Relaxed structures from a DFT study of Si substituting for Ti at the asymmetric 82° grain boundary (-1 3 -2)/(-1 0 1) in C54 TiSi2

They can include metastable forms and reference structures, such as a clean host or a free molecule. Learned potentials proposed many of the starting structures, and made any amorphous part.

A form of the boundary (Si124Ti50), relaxed in r2SCAN:
174
Lattice="8.2465 0 0.0046 0.0123 9.7648 -0.0068 2.6162 2.276 30.8618" pbc="T T T"
Si 2.747 6.403 0.537
Si 5.535 6.37 0.475
Ti 8.268 6.383 0.503
Si 0.685 8.844 0.543
Si 3.469 8.811 0.474
Ti 6.199 8.83 0.516
Si 3.45 2.09 1.53
Si 1.405 4.516 1.538
Si 0.662 2.118 1.596
Ti 6.191 2.094 1.564
Ti 4.144 4.536 1.551
Si 6.872 4.548 1.591
Ti 2.058 0.243 2.582
Si 7.586 0.194 2.551
Si 4.78 0.267 2.62
Si 1.436 7.533 2.566
Si 6.891 7.522 2.586
Ti 4.168 7.554 2.576
Si 7.573 3.236 3.63
Si 5.519 5.633 3.59
Si 2.781 5.7 3.636
Si 4.772 3.249 3.673
Ti 2.061 3.256 3.653
Ti 8.276 5.691 3.685
Si 5.627 8.652 4.503
Si 2.724 8.73 4.631
Si 3.425 1.347 4.653
Si 0.616 1.388 4.74
Ti 6.199 1.36 4.705
Ti 8.322 8.647 4.655
Si 1.587 6.745 5.576
Si 6.787 6.824 5.59
Si 3.506 4.414 5.679
Ti 4.16 6.944 5.726
Si 0.651 4.377 5.76
Ti 6.168 4.372 5.778
Si 4.691 2.416 6.453
Si 7.631 2.449 6.629
Ti 2.054 2.516 6.682
Si 5.25 9.606 6.688
Si 1.473 9.754 6.689
Si 8.21 7.964 7.152
Si 5.632 6.124 7.799
Si 3.262 8.927 7.958
Si 3.304 6.477 8.11
Si 2.183 4.458 8.168
Si 3.782 1.605 8.366
Si 6.15 3.84 8.41
Si 8.754 1.471 8.563
Si 6.361 8.651 8.588
Si 8.974 6.351 8.672
Ti 2.3 2.779 10.152
Si 7.764 2.886 10.214
Ti 4.381 5.194 10.152
Si 7.213 5.302 10.18
Ti 2.425 7.675 10.249
Si 7.255 10.149 10.21
Si 4.99 2.73 10.26
Ti 4.417 9.99 10.257
Si 5.092 7.568 10.353
Si 7.878 7.713 10.368
Si 1.731 10.084 10.371
Si 1.779 5.217 10.531
Ti 6.47 1.669 12.226
Si 3.65 1.591 12.306
Si 9.249 1.684 12.305
Si 3.098 4.016 12.339
Si 5.714 4.105 12.288
Ti 8.498 4.119 12.275
Si 3.678 6.46 12.329
Ti 6.498 6.53 12.289
Si 5.771 8.967 12.342
Ti 8.542 9.021 12.326
Si 9.247 6.573 12.414
Si 3.111 8.915 12.36
Si 1.624 2.931 14.388
Ti 4.411 2.92 14.37
Si 7.19 2.925 14.372
Ti 2.364 5.368 14.392
Si 5.151 5.366 14.398
Si 7.81 5.369 14.395
Si 1.647 7.816 14.441
Ti 4.424 7.808 14.4
Si 7.21 7.815 14.406
Ti 2.355 10.256 14.388
Si 5.142 10.253 14.406
Si 7.816 10.26 14.402
Si 9.246 4.204 16.421
Si 3.077 1.759 16.46
Si 5.75 1.766 16.456
Ti 8.537 1.763 16.474
Si 3.682 4.204 16.456
Ti 6.469 4.211 16.461
Si 3.083 6.65 16.467
Si 5.741 6.653 16.464
Ti 8.528 6.651 16.47
Si 3.702 9.094 16.49
Ti 6.482 9.099 16.492
Si 9.268 9.088 16.474
Si 1.646 5.447 18.448
Ti 2.35 2.999 18.536
Si 5.121 3.052 18.52
Si 7.781 3.104 18.502
Si 7.215 5.559 18.533
Si 7.794 8.003 18.523
Ti 4.395 5.489 18.573
Ti 2.394 7.9 18.587
Si 5.178 7.914 18.574
Si 1.643 10.335 18.557
Ti 4.423 10.35 18.636
Si 7.242 10.428 18.556
Si 9.113 6.802 20.331
Si 9.161 1.935 20.491
Si 3.014 4.306 20.494
Si 5.8 4.451 20.509
Ti 6.475 2.029 20.605
Ti 8.467 4.345 20.613
Si 3.128 9.133 20.648
Si 5.902 9.289 20.602
Si 3.637 1.87 20.652
Si 3.68 6.717 20.682
Ti 6.512 6.825 20.71
Ti 8.593 9.24 20.71
Si 1.918 5.668 22.19
Si 4.531 3.369 22.274
Si 2.138 10.548 22.299
Si 4.742 8.179 22.452
Si 7.11 10.415 22.496
Si 8.709 7.561 22.694
Si 7.588 5.542 22.752
Si 7.63 3.093 22.904
Si 5.26 5.895 23.063
Si 2.682 4.055 23.71
Si 9.42 2.265 24.173
Si 5.642 2.413 24.174
Ti 8.838 9.503 24.18
Si 3.261 9.57 24.233
Si 6.201 9.603 24.409
Ti 6.732 5.076 25.135
Ti 4.724 7.647 25.084
Si 10.241 7.642 25.102
Si 7.386 7.606 25.183
Si 4.105 5.195 25.272
Si 9.306 5.274 25.286
Si 10.277 10.632 26.122
Si 8.168 3.289 26.231
Ti 2.57 3.372 26.207
Ti 4.693 10.659 26.157
Si 7.467 10.673 26.209
Si 5.265 3.367 26.359
Ti 2.616 6.328 27.177
Si 8.112 6.32 27.226
Si 3.32 8.783 27.232
Si 6.121 8.771 27.189
Ti 8.832 8.763 27.209
Si 5.373 6.386 27.272
Si 6.113 11.752 28.242
Si 4.001 4.498 28.276
Ti 6.725 4.465 28.286
Si 9.456 4.486 28.296
Si 3.306 11.825 28.311
Ti 8.834 11.777 28.28
Si 4.02 7.471 29.271
Ti 6.748 7.483 29.31
Si 9.487 7.503 29.323
Ti 4.701 9.925 29.298
Si 7.442 9.929 29.332
Si 10.23 9.901 29.266
Ti 4.693 3.189 30.346
Si 10.207 3.175 30.318
Si 8.145 5.616 30.325
Si 7.423 3.208 30.388
Ti 2.624 5.636 30.359
Si 5.358 5.649 30.387

A form of the boundary (Si128Ti52), relaxed in r2SCAN:
180
Lattice="8.2465 0 0.0007 0.0123 9.7648 -0.0092 0.1056 1.7417 31.742" pbc="T T T"
Ti 0.017 6.398 0.515
Si 2.749 6.406 0.538
Si 5.529 6.376 0.489
Si 3.457 8.823 0.489
Ti 6.195 8.83 0.536
Si 0.686 8.852 0.543
Si 3.458 2.073 1.521
Si 1.4 4.515 1.526
Si 0.691 2.105 1.584
Ti 6.201 2.1 1.561
Ti 4.137 4.53 1.557
Si 6.874 4.555 1.585
Si 1.417 7.535 2.535
Ti 2.077 0.231 2.641
Si 4.807 0.248 2.62
Si 7.587 0.219 2.559
Ti 4.151 7.556 2.575
Si 6.873 7.567 2.638
Si 7.62 3.231 3.6
Ti 2.095 3.25 3.63
Si 4.829 3.262 3.644
Si 2.74 5.726 3.636
Si 5.528 5.674 3.59
Ti 0.023 5.699 3.675
Si 3.494 1.344 4.632
Ti 0.104 8.704 4.608
Si 0.709 1.414 4.749
Ti 6.217 1.386 4.674
Si 2.817 8.732 4.748
Si 5.52 8.686 4.651
Si 3.529 4.348 5.538
Si 1.47 6.823 5.532
Si 0.662 4.376 5.685
Ti 6.17 4.45 5.742
Si 6.875 6.923 5.654
Ti 4.139 6.818 5.78
Si 7.091 9.674 6.525
Si 7.552 2.533 6.609
Si 4.698 2.553 6.606
Si 1.495 9.647 6.753
Ti 4.276 9.859 6.791
Ti 2.027 2.551 6.938
Si 2.388 5.572 7.369
Si 6.187 6.171 8.009
Si 4.001 7.631 8.26
Si 0.176 1.198 8.392
Si 6.065 3.724 8.35
Si 6.16 8.727 8.454
Si 5.732 1.284 8.632
Si 0.38 6.231 8.564
Si 3.482 3.765 8.784
Si 3.273 1.221 9.004
Si 0.923 8.514 8.952
Si 0.915 3.62 9.102
Ti 7.25 4.986 10.446
Si 2.633 7.368 10.511
Ti 5.294 7.406 10.542
Ti 7.28 9.861 10.523
Ti 5.12 2.604 10.654
Si 4.453 5.036 10.733
Si 1.91 9.838 10.723
Si 7.903 2.521 10.833
Si 1.926 5.038 10.783
Si 7.936 7.387 10.836
Si 2.329 2.549 10.898
Si 4.594 9.855 10.893
Si 6.511 1.298 12.743
Si 5.93 3.767 12.749
Si 6.569 6.169 12.715
Ti 3.14 8.696 12.709
Ti 1.061 1.366 12.755
Si 3.833 1.396 12.818
Si 0.401 3.845 12.799
Ti 3.162 3.864 12.792
Ti 1.096 6.299 12.772
Si 3.872 6.295 12.796
Si 5.938 8.615 12.755
Si 0.385 8.71 12.791
Ti 7.267 2.65 14.804
Si 1.822 2.665 14.85
Ti 5.224 5.095 14.807
Si 4.5 7.538 14.843
Ti 7.272 7.524 14.8
Si 2.424 9.981 14.844
Ti 5.226 9.974 14.818
Si 4.49 2.658 14.862
Si 2.41 5.118 14.86
Si 8.001 5.092 14.852
Si 1.825 7.557 14.858
Si 8.006 9.973 14.853
Si 0.361 1.503 16.891
Ti 3.141 1.503 16.926
Si 5.943 1.496 16.9
Si 3.867 3.938 16.901
Si 6.542 3.92 16.885
Ti 1.095 3.953 16.944
Si 0.366 6.384 16.892
Ti 3.143 6.382 16.936
Si 5.957 6.358 16.884
Ti 1.1 8.827 16.94
Si 3.877 8.819 16.881
Si 6.545 8.811 16.894
Si 4.495 5.182 18.947
Si 7.966 7.631 18.945
Si 4.534 10.081 18.925
Ti 5.227 2.78 19.034
Si 7.982 2.767 18.952
Si 2.429 2.862 18.988
Ti 7.271 5.178 18.972
Si 1.798 5.307 19.029
Ti 5.205 7.613 18.951
Si 2.437 7.71 18.994
Ti 7.306 10.11 18.989
Si 1.856 10.179 19
Si 6.038 8.927 20.845
Si 3.773 1.622 20.85
Si 0.431 4.09 20.907
Si 0.464 8.955 20.911
Si 6.457 1.638 21.021
Si 3.914 6.441 21.01
Si 6.441 6.438 20.96
Ti 3.247 8.873 21.09
Ti 1.087 1.615 21.22
Ti 3.073 4.07 21.202
Si 5.734 4.108 21.233
Ti 1.117 6.491 21.297
Si 7.452 7.857 22.641
Si 5.094 10.255 22.739
Si 7.444 2.962 22.792
Si 4.885 7.712 22.96
Si 2.635 10.193 23.112
Si 7.987 5.246 23.18
Si 2.207 2.749 23.289
Si 2.302 7.752 23.393
Si 8.191 10.278 23.351
Si 4.366 3.846 23.483
Si 2.18 5.305 23.735
Si 5.979 5.904 24.375
Ti 6.34 8.926 24.806
Ti 4.091 1.617 24.952
Si 6.872 1.83 24.99
Si 0.815 8.944 25.134
Si 3.669 8.924 25.138
Si 1.276 1.803 25.219
Ti 4.228 4.659 25.963
Ti 2.197 7.027 26.002
Si 1.492 4.553 26.089
Si 7.705 7.101 26.058
Si 6.897 4.654 26.212
Si 4.838 7.129 26.205
Si 5.55 2.744 26.996
Si 7.658 10.063 26.994
Si 2.847 2.791 27.092
Ti 8.263 2.772 27.136
Ti 2.15 10.091 27.07
Si 4.873 10.132 27.112
Si 5.627 5.751 28.107
Ti 8.344 5.778 28.068
Si 0.747 8.246 28.143
Si 3.538 8.215 28.1
Ti 6.272 8.226 28.114
Si 2.839 5.802 28.154
Si 1.494 3.909 29.106
Si 3.56 11.228 29.124
Ti 6.29 11.245 29.103
Ti 4.216 3.921 29.169
Si 6.95 3.941 29.209
Si 0.78 11.257 29.184
Si 1.493 6.922 30.159
Ti 4.23 6.946 30.186
Si 6.967 6.961 30.218
Ti 2.166 9.376 30.182
Si 4.909 9.403 30.223
Si 7.676 9.371 30.16
Ti 2.172 2.647 31.208
Si 7.681 2.624 31.201
Si 5.618 5.07 31.205
Ti 8.35 5.078 31.228
Si 4.91 2.653 31.255
Si 2.838 5.101 31.255

A form of the boundary (Si128Ti52), relaxed in r2SCAN:
180
Lattice="8.2465 0 -0.0041 0.0123 9.7648 0.0094 0.4749 1.593 31.714" pbc="T T T"
Ti 0.017 6.395 0.518
Si 2.753 6.404 0.538
Si 5.522 6.376 0.487
Si 0.687 8.848 0.535
Si 3.461 8.82 0.49
Ti 6.194 8.831 0.53
Si 3.456 2.075 1.523
Si 1.405 4.518 1.516
Si 0.689 2.106 1.588
Ti 6.198 2.099 1.559
Ti 4.141 4.531 1.568
Si 6.858 4.565 1.587
Si 1.422 7.538 2.529
Ti 2.078 0.23 2.636
Si 4.807 0.244 2.617
Si 7.584 0.213 2.552
Ti 4.147 7.552 2.59
Si 6.864 7.564 2.627
Si 7.617 3.217 3.552
Ti 2.084 3.252 3.628
Si 4.838 3.254 3.634
Si 2.716 5.731 3.643
Si 5.525 5.674 3.63
Ti 8.269 5.712 3.648
Si 3.491 1.361 4.625
Ti 0.115 8.696 4.589
Ti 6.215 1.378 4.656
Si 2.805 8.737 4.749
Si 5.513 8.689 4.652
Si 0.682 1.427 4.75
Si 3.535 4.31 5.513
Si 0.576 4.333 5.624
Si 1.473 6.792 5.559
Si 6.9 6.939 5.655
Ti 4.101 6.836 5.809
Ti 6.111 4.557 5.919
Si 7.108 9.661 6.488
Si 7.507 2.526 6.602
Si 4.755 2.564 6.612
Si 1.468 9.675 6.727
Ti 2.013 2.555 6.84
Ti 4.277 9.936 6.781
Si 2.204 5.224 7.305
Si 6.829 6.164 8.08
Si 4.399 5.67 8.222
Si 0.217 1.267 8.372
Si 3.945 8.045 8.385
Si 6.301 8.655 8.432
Si 6.082 3.747 8.49
Si 5.875 1.286 8.605
Si 0.803 6.228 8.863
Si 0.965 8.58 8.942
Si 3.445 1.149 9.06
Si 1.113 3.569 9.095
Ti 7.485 4.943 10.508
Ti 5.423 7.331 10.461
Ti 7.414 9.832 10.511
Si 4.667 4.93 10.6
Si 2.732 7.36 10.588
Ti 5.338 2.498 10.697
Si 2.059 9.787 10.727
Si 2.554 2.526 10.77
Si 8.079 2.48 10.817
Si 2.082 5.023 10.772
Si 8.05 7.381 10.902
Si 4.72 9.755 10.87
Ti 1.256 1.342 12.723
Si 6.688 1.252 12.735
Si 6.141 3.729 12.735
Ti 3.368 3.806 12.732
Si 6.734 6.133 12.723
Si 4.071 6.247 12.727
Si 6.095 8.566 12.733
Ti 3.3 8.651 12.742
Si 4.024 1.338 12.793
Si 0.579 3.807 12.766
Ti 1.275 6.263 12.771
Si 0.567 8.687 12.813
Si 2.002 2.624 14.821
Si 4.671 2.615 14.839
Ti 7.455 2.609 14.788
Si 2.6 5.069 14.825
Ti 5.395 5.055 14.785
Si 8.182 5.055 14.836
Si 4.659 7.487 14.825
Ti 7.438 7.485 14.799
Si 2.596 9.944 14.84
Ti 5.392 9.921 14.804
Si 8.16 9.932 14.846
Si 1.997 7.508 14.857
Si 6.122 1.444 16.872
Si 0.558 1.457 16.867
Ti 3.326 1.467 16.908
Ti 1.28 3.904 16.914
Si 4.059 3.902 16.887
Si 6.721 3.88 16.856
Si 0.536 6.334 16.876
Ti 3.323 6.334 16.928
Si 6.118 6.32 16.888
Ti 1.263 8.78 16.924
Si 4.047 8.773 16.873
Si 6.716 8.764 16.892
Si 8.151 2.701 18.899
Ti 7.443 5.125 18.942
Si 8.139 7.581 18.947
Si 4.694 10.051 18.919
Ti 5.418 2.737 18.971
Si 2.623 2.823 18.98
Si 4.647 5.142 18.986
Si 1.984 5.255 18.99
Ti 5.35 7.582 18.98
Si 2.577 7.66 18.978
Ti 7.461 10.047 18.99
Si 2.03 10.136 18.978
Si 3.997 1.633 20.843
Si 0.668 4.008 20.811
Si 6.636 6.365 20.941
Si 0.639 8.909 20.896
Si 6.164 8.863 20.943
Si 6.658 1.601 20.986
Ti 3.38 8.891 21.016
Si 5.986 4.028 21.124
Si 4.051 6.458 21.113
Ti 1.304 1.556 21.202
Ti 1.233 6.446 21.204
Ti 3.295 4.057 21.251
Si 7.605 7.82 22.617
Si 5.273 10.239 22.653
Si 7.753 2.808 22.771
Si 7.915 5.16 22.85
Si 2.843 10.102 23.108
Si 2.636 7.641 23.223
Si 2.417 2.733 23.281
Si 4.773 3.343 23.327
Si 8.501 10.121 23.341
Si 4.319 5.718 23.491
Si 1.889 5.224 23.633
Si 6.514 6.164 24.407
Ti 4.441 1.452 24.931
Ti 6.705 8.834 24.873
Si 7.25 1.713 24.985
Si 3.963 8.824 25.1
Si 1.21 8.862 25.11
Si 1.61 1.728 25.225
Ti 2.607 6.831 25.794
Ti 4.617 4.552 25.904
Si 1.818 4.45 26.058
Si 8.142 7.055 26.089
Si 7.245 4.597 26.154
Si 5.183 7.079 26.199
Si 5.913 2.651 26.963
Si 8.036 9.961 26.962
Si 3.205 2.699 27.06
Ti 8.603 2.692 27.124
Ti 2.503 10.01 27.056
Si 5.227 10.028 27.088
Ti 0.449 5.677 28.065
Si 3.193 5.715 28.082
Si 6.001 5.657 28.07
Si 3.88 8.134 28.079
Ti 6.634 8.136 28.085
Si 1.101 8.171 28.161
Si 1.853 3.825 29.086
Ti 4.571 3.837 29.123
Si 3.911 11.144 29.095
Ti 6.639 11.159 29.077
Si 7.296 3.85 29.184
Si 1.134 11.175 29.161
Si 1.86 6.823 30.126
Ti 4.577 6.858 30.144
Si 8.029 9.282 30.125
Si 7.313 6.87 30.197
Ti 2.52 9.29 30.154
Si 5.261 9.313 30.19
Si 8.031 2.541 31.177
Ti 2.524 2.557 31.183
Si 5.257 2.568 31.223
Si 3.196 5.012 31.226
Si 5.964 4.985 31.174
Ti 8.701 4.993 31.195
